Relaxed structures: P-3m1 MgO2H2(0001) on P3221 SiO2(10-10)

6 cells of MgO2H2(0001) on 2 of SiO2(10-10), with [1-100] along [0001]; the film is strained by +4.2% and −0.4% in the plane and −0.4% along its normal. The learned potential PET-MAD placed the film on the substrate, for up to three pairs of terminations. DFT then relaxed up to 6 Å on each side of the interface, with the rest of the substrate held and the rest of the film rigid, and the same atoms of each slab alone.

The interface (48 H, 24 Mg, 108 O and 30 Si atoms), relaxed in r2SCAN+rVV10:
210
Lattice="0 5.3827 0 -9.748 0 0 0 0 53.76" pbc="T T F"
O -8.764 3.945 6.937
O -3.89 3.945 6.937
O -6.995 0.761 7.176
O -2.122 0.761 7.176
Si -8.28 5.165 7.726
Si -3.406 5.165 7.726
Si -5.91 1.584 7.944
Si -1.036 1.584 7.944
O -9.342 1.032 8.033
O -4.468 1.032 8.033
O -6.19 2.802 8.889
O -1.316 2.802 8.889
O -7.778 4.863 9.291
O -2.904 4.863 9.291
Si -7.112 3.586 9.986
Si -2.238 3.586 9.986
O -8.122 2.469 10.561
O -3.248 2.469 10.561
O -6.176 4.16 11.172
O -1.302 4.16 11.172
O -5.216 1.18 11.695
O -0.342 1.18 11.695
Si -8.619 1.802 11.94
Si -3.745 1.802 11.94
Si -6.179 0 12.241
Si -1.305 0 12.241
O -7.656 0.604 12.467
O -2.782 0.604 12.467
O -8.641 2.984 13.036
O -3.767 2.984 13.036
O -5.636 4.779 13.633
O -0.762 4.779 13.633
Si -9.575 3.588 14.202
Si -4.701 3.588 14.202
O -5.636 2.398 14.77
O -0.762 2.398 14.77
O -8.641 4.193 15.368
O -3.767 4.193 15.368
O -7.656 1.19 15.936
O -2.782 1.19 15.936
Si -6.179 1.794 16.162
Si -1.305 1.794 16.162
Si -8.616 0 16.462
Si -3.742 0 16.462
O -5.219 0.604 16.688
O -0.345 0.604 16.688
O -6.204 2.984 17.257
O -1.33 2.984 17.257
O -8.073 4.779 17.854
O -3.199 4.779 17.854
Si -7.138 3.588 18.423
Si -2.264 3.588 18.423
O -8.073 2.398 18.991
O -3.199 2.398 18.991
O -6.204 4.193 19.589
O -1.33 4.193 19.589
O -5.219 1.19 20.157
O -0.345 1.19 20.157
Si -8.616 1.794 20.383
Si -3.742 1.794 20.383
Si -6.179 0 20.683
Si -1.305 0 20.683
O -7.656 0.604 20.909
O -2.782 0.604 20.909
O -8.641 2.984 21.478
O -3.767 2.984 21.478
O -5.615 4.776 22.072
O -0.75 4.788 22.078
Si -9.603 3.558 22.619
Si -4.659 3.618 22.688
O -0.791 2.336 23.086
O -5.602 2.528 23.433
O -3.694 4.246 23.814
O -8.696 4.055 23.856
O -7.57 1.017 24.155
O -2.747 1.21 24.3
Si -1.269 1.79 24.521
Si -6.211 1.716 24.683
Si -8.58 5.337 24.821
Si -3.664 0.047 24.929
O -0.268 0.639 25.074
O -5.174 0.577 25.186
O -1.252 3.018 25.573
O -6.64 2.609 25.976
O -7.972 4.852 26.247
O -3.003 4.858 26.292
Si -2.36 3.411 26.703
O -3.468 2.314 26.908
Si -7.592 3.448 26.979
O -8.85 2.791 27.686
H -8.891 0.601 27.818
H -0.452 3.299 27.818
H -5.462 0.936 27.984
H -2.778 0.946 27.964
H -4.009 2.923 28.098
O -1.409 3.602 28.109
H -5.671 3.842 28.239
O -6.652 3.744 28.333
O -8.943 0.414 28.761
O -2.547 0.736 28.89
O -5.63 0.791 28.923
O -4.193 3.381 29.014
Mg -8.924 2.247 29.623
Mg -0.925 5.151 29.593
Mg -7.268 5.173 29.749
Mg -2.565 2.454 29.893
Mg -4.056 5.182 29.875
Mg -5.59 2.428 30.08
O -8.944 4.084 30.56
O -0.806 1.601 30.69
O -7.347 1.594 30.786
O -2.356 4.248 30.842
O -5.784 4.278 30.94
O -4.056 1.525 31.087
H -8.955 3.866 31.498
H -0.682 1.649 31.643
H -7.522 1.647 31.733
H -2.294 4.27 31.801
H -5.786 4.42 31.892
H -3.972 1.504 32.044
H -8.953 0.489 32.48
H -2.369 0.683 32.468
H -5.673 0.781 32.475
H -7.228 3.42 32.472
H -4.067 3.391 32.468
H -0.831 3.383 32.468
O -8.924 0.648 33.428
O -5.675 0.648 33.428
O -2.426 0.648 33.428
O -7.3 3.34 33.428
O -4.05 3.34 33.428
O -0.801 3.34 33.428
Mg -8.925 2.452 34.453
Mg -5.675 2.452 34.453
Mg -2.426 2.452 34.453
Mg -7.3 5.144 34.453
Mg -4.051 5.144 34.453
Mg -0.801 5.144 34.453
O -7.3 1.565 35.478
O -4.051 1.565 35.478
O -0.801 1.565 35.478
O -8.925 4.256 35.478
O -5.675 4.256 35.478
O -2.426 4.256 35.478
H -7.3 1.546 36.443
H -4.051 1.546 36.443
H -0.802 1.546 36.443
H -8.925 4.237 36.443
H -5.676 4.237 36.443
H -2.426 4.237 36.443
H -8.925 0.668 37.018
H -5.676 0.668 37.018
H -2.426 0.668 37.018
H -7.3 3.36 37.018
H -4.051 3.36 37.018
H -0.802 3.36 37.018
O -8.924 0.648 37.983
O -5.675 0.648 37.983
O -2.426 0.648 37.983
O -7.3 3.34 37.983
O -4.05 3.34 37.983
O -0.801 3.34 37.983
Mg -8.925 2.452 39.008
Mg -5.675 2.452 39.008
Mg -2.426 2.452 39.008
Mg -7.3 5.144 39.008
Mg -4.051 5.144 39.008
Mg -0.801 5.144 39.008
O -7.3 1.565 40.033
O -4.051 1.565 40.033
O -0.801 1.565 40.033
O -8.925 4.256 40.033
O -5.675 4.256 40.033
O -2.426 4.256 40.033
H -7.3 1.546 40.999
H -4.051 1.546 40.999
H -0.802 1.546 40.999
H -8.925 4.237 40.999
H -5.676 4.237 40.999
H -2.426 4.237 40.999
H -8.923 0.679 41.624
H -5.674 0.679 41.624
H -2.424 0.679 41.624
H -7.298 3.37 41.624
H -4.049 3.37 41.624
H -0.8 3.37 41.624
O -8.918 0.652 42.583
O -5.668 0.652 42.583
O -2.419 0.652 42.583
O -7.293 3.343 42.583
O -4.044 3.343 42.583
O -0.794 3.343 42.583
Mg -8.92 2.458 43.616
Mg -5.671 2.458 43.616
Mg -2.422 2.458 43.616
Mg -7.296 5.149 43.616
Mg -4.046 5.149 43.616
Mg -0.797 5.149 43.616
O -7.295 1.576 44.626
O -4.045 1.576 44.626
O -0.796 1.576 44.626
O -8.919 4.268 44.626
O -5.67 4.268 44.626
O -2.421 4.268 44.626
H -7.291 1.55 45.581
H -4.042 1.55 45.581
H -0.793 1.55 45.581
H -8.916 4.241 45.581
H -5.667 4.241 45.581
H -2.417 4.241 45.581

The strained slab of P-3m1 MgO2H2(0001) alone (48 H, 24 Mg and 48 O atoms), relaxed in r2SCAN+rVV10:
120
Lattice="0 5.3827 0 -9.748 0 0 0 0 30.72" pbc="T T F"
H -9.061 0.649 6.508
H -5.811 0.649 6.508
H -2.562 0.649 6.508
H -7.436 3.34 6.508
H -4.187 3.34 6.508
H -0.937 3.34 6.508
O -9.062 0.619 7.464
O -5.812 0.619 7.464
O -2.563 0.619 7.464
O -7.437 3.31 7.464
O -4.188 3.31 7.464
O -0.938 3.31 7.464
Mg -9.062 2.428 8.482
Mg -5.812 2.428 8.482
Mg -2.563 2.428 8.482
Mg -7.437 5.119 8.482
Mg -4.188 5.119 8.482
Mg -0.938 5.119 8.482
O -7.437 1.54 9.511
O -4.188 1.54 9.511
O -0.938 1.54 9.511
O -9.062 4.232 9.511
O -5.812 4.232 9.511
O -2.563 4.232 9.511
H -7.439 1.52 10.473
H -4.189 1.52 10.473
H -0.94 1.52 10.473
H -9.063 4.211 10.473
H -5.814 4.211 10.473
H -2.565 4.211 10.473
H -9.064 0.651 11.097
H -5.815 0.651 11.097
H -2.565 0.651 11.097
H -7.439 3.343 11.097
H -4.19 3.343 11.097
H -0.941 3.343 11.097
O -9.063 0.631 12.058
O -5.813 0.631 12.058
O -2.564 0.631 12.058
O -7.438 3.323 12.058
O -4.189 3.323 12.058
O -0.939 3.323 12.058
Mg -9.063 2.435 13.083
Mg -5.814 2.435 13.083
Mg -2.564 2.435 13.083
Mg -7.438 5.127 13.083
Mg -4.189 5.127 13.083
Mg -0.94 5.127 13.083
O -7.438 1.548 14.108
O -4.189 1.548 14.108
O -0.94 1.548 14.108
O -9.063 4.239 14.108
O -5.814 4.239 14.108
O -2.564 4.239 14.108
H -7.439 1.529 15.074
H -4.189 1.529 15.074
H -0.94 1.529 15.074
H -9.064 4.22 15.074
H -5.814 4.22 15.074
H -2.565 4.22 15.074
H -9.063 0.651 15.649
H -5.814 0.651 15.649
H -2.565 0.651 15.649
H -7.439 3.343 15.649
H -4.189 3.343 15.649
H -0.94 3.343 15.649
O -9.063 0.631 16.614
O -5.813 0.631 16.614
O -2.564 0.631 16.614
O -7.438 3.323 16.614
O -4.189 3.323 16.614
O -0.939 3.323 16.614
Mg -9.063 2.435 17.639
Mg -5.814 2.435 17.639
Mg -2.564 2.435 17.639
Mg -7.438 5.127 17.639
Mg -4.189 5.127 17.639
Mg -0.94 5.127 17.639
O -7.438 1.548 18.664
O -4.189 1.548 18.664
O -0.94 1.548 18.664
O -9.063 4.239 18.664
O -5.814 4.239 18.664
O -2.564 4.239 18.664
H -7.439 1.529 19.629
H -4.189 1.529 19.629
H -0.94 1.529 19.629
H -9.064 4.22 19.629
H -5.814 4.22 19.629
H -2.565 4.22 19.629
H -9.062 0.662 20.254
H -5.812 0.662 20.254
H -2.563 0.662 20.254
H -7.437 3.353 20.254
H -4.188 3.353 20.254
H -0.938 3.353 20.254
O -9.056 0.635 21.214
O -5.807 0.635 21.214
O -2.557 0.635 21.214
O -7.431 3.327 21.214
O -4.182 3.327 21.214
O -0.933 3.327 21.214
Mg -9.059 2.441 22.247
Mg -5.809 2.441 22.247
Mg -2.56 2.441 22.247
Mg -7.434 5.132 22.247
Mg -4.185 5.132 22.247
Mg -0.935 5.132 22.247
O -7.433 1.559 23.256
O -4.184 1.559 23.256
O -0.934 1.559 23.256
O -9.058 4.251 23.256
O -5.809 4.251 23.256
O -2.559 4.251 23.256
H -7.43 1.533 24.212
H -4.18 1.533 24.212
H -0.931 1.533 24.212
H -9.054 4.224 24.212
H -5.805 4.224 24.212
H -2.556 4.224 24.212

The interface (48 H, 24 Mg, 108 O and 30 Si atoms), relaxed in r2SCAN+rVV10:
210
Lattice="0 5.3827 0 -9.748 0 0 0 0 53.76" pbc="T T F"
O -5.275 4.505 6.746
O -0.401 4.505 6.746
Si -4.905 3.753 7.997
Si -0.031 3.753 7.997
O -5.613 2.419 8.539
O -0.739 2.419 8.539
O -8.673 4.196 9.093
O -3.799 4.196 9.093
O -7.62 1.178 9.683
O -2.746 1.178 9.683
Si -6.153 1.794 9.929
Si -1.279 1.794 9.929
Si -8.588 5.38 10.205
Si -3.714 5.38 10.205
O -5.193 0.599 10.435
O -0.319 0.599 10.435
O -6.186 2.972 11.031
O -1.312 2.972 11.031
O -8.052 4.76 11.588
O -3.178 4.76 11.588
Si -7.129 3.579 12.192
Si -2.255 3.579 12.192
O -8.072 2.396 12.756
O -3.198 2.396 12.756
O -6.204 4.193 13.357
O -1.33 4.193 13.357
O -5.219 1.19 13.925
O -0.345 1.19 13.925
Si -8.616 1.794 14.151
Si -3.742 1.794 14.151
Si -6.179 0 14.451
Si -1.305 0 14.451
O -7.656 0.604 14.677
O -2.782 0.604 14.677
O -8.641 2.984 15.245
O -3.767 2.984 15.245
O -5.636 4.779 15.843
O -0.762 4.779 15.843
Si -9.575 3.588 16.411
Si -4.701 3.588 16.411
O -5.636 2.398 16.98
O -0.762 2.398 16.98
O -8.641 4.193 17.577
O -3.767 4.193 17.577
O -7.656 1.19 18.146
O -2.782 1.19 18.146
Si -6.179 1.794 18.372
Si -1.305 1.794 18.372
Si -8.616 0 18.672
Si -3.742 0 18.672
O -5.219 0.604 18.898
O -0.345 0.604 18.898
O -6.204 2.984 19.466
O -1.33 2.984 19.466
O -8.073 4.779 20.064
O -3.199 4.779 20.064
Si -7.138 3.588 20.632
Si -2.264 3.588 20.632
O -8.073 2.398 21.201
O -3.199 2.398 21.201
O -6.204 4.193 21.799
O -1.33 4.193 21.799
O -5.219 1.19 22.367
O -0.345 1.19 22.367
Si -8.616 1.794 22.593
Si -3.742 1.794 22.593
Si -6.185 0 22.89
Si -1.296 5.376 22.901
O -7.659 0.598 23.113
O -2.778 0.612 23.145
O -8.614 2.985 23.704
O -3.758 3.006 23.655
O -0.758 4.742 24.269
O -5.638 4.759 24.277
Si -4.735 3.545 24.81
Si -9.54 3.604 24.897
O -5.551 2.315 25.42
O -0.657 2.374 25.482
O -3.75 4.127 25.975
O -8.693 4.283 26.085
O -1.911 0.501 26.712
Si -3.374 0.025 26.777
O -6.961 0.664 26.76
Si -5.857 1.808 26.953
Si -0.969 1.864 27.005
Si -8.293 5.307 27.285
O -4.474 0.938 27.391
O -9.383 1.093 27.569
O -1.657 2.902 27.938
O -6.067 2.965 27.982
H -7.271 3.838 28.474
O -8.007 4.508 28.676
H -9.257 1.717 29.299
H -2.55 2.012 29.292
H -4.681 4.03 29.346
H -1.235 4.035 29.298
H -6.046 2.108 29.41
O -2.755 1.707 30.198
O -4.459 4.305 30.245
O -1.186 4.351 30.221
O -9.24 1.733 30.263
O -6.04 1.755 30.327
Mg -4.364 0.797 31.072
Mg -1.174 0.784 31.133
Mg -9.455 3.457 31.235
Mg -2.77 3.469 31.232
Mg -7.644 0.991 31.265
Mg -5.837 3.424 31.468
O -9.187 5.278 32.14
O -7.666 2.77 32.239
O -6.087 5.3 32.209
O -2.792 5.275 32.224
O -1.155 2.552 32.334
O -4.32 2.533 32.377
H -9.137 5.139 33.093
H -6.007 0.01 33.165
H -7.772 2.87 33.192
H -2.877 5.329 33.179
H -4.186 2.391 33.318
H -1.09 2.596 33.292
H -9.254 1.65 33.85
H -2.604 1.709 33.856
H -5.986 1.816 33.855
H -4.351 4.317 33.851
H -7.506 4.529 33.863
H -1.187 4.464 33.853
O -9.232 1.704 34.81
O -5.983 1.704 34.81
O -2.733 1.704 34.81
O -7.607 4.396 34.81
O -4.358 4.396 34.81
O -1.109 4.396 34.81
Mg -7.608 0.817 35.835
Mg -4.358 0.817 35.835
Mg -1.109 0.817 35.835
Mg -9.232 3.508 35.835
Mg -5.983 3.508 35.835
Mg -2.733 3.508 35.835
O -7.607 2.621 36.86
O -4.358 2.621 36.86
O -1.109 2.621 36.86
O -9.232 5.312 36.86
O -5.983 5.312 36.86
O -2.733 5.312 36.86
H -7.608 2.602 37.825
H -4.359 2.602 37.825
H -1.109 2.602 37.825
H -9.233 5.293 37.825
H -5.983 5.293 37.825
H -2.734 5.293 37.825
H -9.233 1.724 38.4
H -5.983 1.724 38.4
H -2.734 1.724 38.4
H -7.608 4.416 38.4
H -4.359 4.416 38.4
H -1.109 4.416 38.4
O -9.232 1.704 39.366
O -5.983 1.704 39.366
O -2.733 1.704 39.366
O -7.607 4.396 39.366
O -4.358 4.396 39.366
O -1.109 4.396 39.366
Mg -7.608 0.817 40.391
Mg -4.358 0.817 40.391
Mg -1.109 0.817 40.391
Mg -9.232 3.508 40.391
Mg -5.983 3.508 40.391
Mg -2.733 3.508 40.391
O -7.607 2.621 41.416
O -4.358 2.621 41.416
O -1.109 2.621 41.416
O -9.232 5.312 41.416
O -5.983 5.312 41.416
O -2.733 5.312 41.416
H -7.608 2.602 42.381
H -4.359 2.602 42.381
H -1.109 2.602 42.381
H -9.233 5.293 42.381
H -5.983 5.293 42.381
H -2.734 5.293 42.381
H -9.231 1.735 43.006
H -5.981 1.735 43.006
H -2.732 1.735 43.006
H -7.606 4.426 43.006
H -4.357 4.426 43.006
H -1.107 4.426 43.006
O -9.225 1.708 43.965
O -5.976 1.708 43.965
O -2.727 1.708 43.965
O -7.601 4.399 43.965
O -4.351 4.399 43.965
O -1.102 4.399 43.965
Mg -7.603 0.822 44.998
Mg -4.354 0.822 44.998
Mg -1.105 0.822 44.998
Mg -9.228 3.514 44.998
Mg -5.979 3.514 44.998
Mg -2.729 3.514 44.998
O -7.602 2.632 46.008
O -4.353 2.632 46.008
O -1.104 2.632 46.008
O -9.227 5.324 46.008
O -5.978 5.324 46.008
O -2.728 5.324 46.008
H -7.599 2.606 46.963
H -4.35 2.606 46.963
H -1.1 2.606 46.963
H -9.224 5.297 46.963
H -5.974 5.297 46.963
H -2.725 5.297 46.963
